Relaxed crystal structures

Na3Ag3Sb2 (R-3m), relaxed in r2SCAN+rVV10:
{"group": "R-3m", "cell": {"a": 5.659, "c": 21.879}, "sites": [["Na", "3a", 0, 0, 0], ["Na", "6c", 0, 0, 0.4134], ["Ag", "9d", 0.5, 0, 0.5], ["Sb", "6c", 0, 0, 0.2668]]}

Cs3Ag3Sb2 (R-3m), relaxed in r2SCAN+rVV10:
{"group": "R-3m", "cell": {"a": 6.603, "c": 23.015}, "sites": [["Cs", "3a", 0, 0, 0], ["Cs", "6c", 0, 0, 0.414], ["Ag", "9d", 0.5, 0, 0.5], ["Sb", "6c", 0, 0, 0.2497]]}

Rb3Ag3Bi2 (R-3m), relaxed in r2SCAN+rVV10:
{"group": "R-3m", "cell": {"a": 6.366, "c": 23.122}, "sites": [["Rb", "3a", 0, 0, 0], ["Rb", "6c", 0, 0, 0.4163], ["Ag", "9d", 0.5, 0, 0.5], ["Bi", "6c", 0, 0, 0.2576]]}

K3Au3Bi2 (R-3m), relaxed in r2SCAN+rVV10:
{"group": "R-3m", "cell": {"a": 6.159, "c": 21.985}, "sites": [["K", "3a", 0, 0, 0], ["K", "6c", 0, 0, 0.4229], ["Au", "9d", 0.5, 0, 0.5], ["Bi", "6c", 0, 0, 0.2635]]}

Na3Ag3Bi2 (R-3m), relaxed in r2SCAN+rVV10:
{"group": "R-3m", "cell": {"a": 5.682, "c": 22.328}, "sites": [["Na", "3a", 0, 0, 0], ["Na", "6c", 0, 0, 0.4182], ["Ag", "9d", 0.5, 0, 0.5], ["Bi", "6c", 0, 0, 0.2699]]}

Na3Au3As2 (R-3m), relaxed in r2SCAN+rVV10:
{"group": "R-3m", "cell": {"a": 5.678, "c": 19.262}, "sites": [["Na", "3a", 0, 0, 0], ["Na", "6c", 0, 0, 0.4165], ["Au", "9d", 0.5, 0, 0.5], ["As", "6c", 0, 0, 0.2669]]}

K3Au3Sb2 (R-3m), relaxed in PBEsol:
{"group": "R-3m", "cell": {"a": 6.129, "c": 21.592}, "sites": [["K", "3a", 0, 0, 0], ["K", "6c", 0, 0, 0.4197], ["Au", "9d", 0.5, 0, 0.5], ["Sb", "6c", 0, 0, 0.2595]]}

Na3Au3Sb2 (R-3m), relaxed in r2SCAN+rVV10:
{"group": "R-3m", "cell": {"a": 5.7, "c": 20.892}, "sites": [["Na", "3a", 0, 0, 0], ["Na", "6c", 0, 0, 0.422], ["Au", "9d", 0.5, 0, 0.5], ["Sb", "6c", 0, 0, 0.27]]}

Rb3Ag3Sb2 (R-3m), relaxed in r2SCAN+rVV10:
{"group": "R-3m", "cell": {"a": 6.316, "c": 22.786}, "sites": [["Rb", "3a", 0, 0, 0], ["Rb", "6c", 0, 0, 0.4141], ["Ag", "9d", 0.5, 0, 0.5], ["Sb", "6c", 0, 0, 0.2546]]}

K3Ag3Bi2 (R-3m), relaxed in r2SCAN+rVV10:
{"group": "R-3m", "cell": {"a": 6.122, "c": 22.933}, "sites": [["K", "3a", 0, 0, 0], ["K", "6c", 0, 0, 0.4162], ["Ag", "9d", 0.5, 0, 0.5], ["Bi", "6c", 0, 0, 0.2616]]}
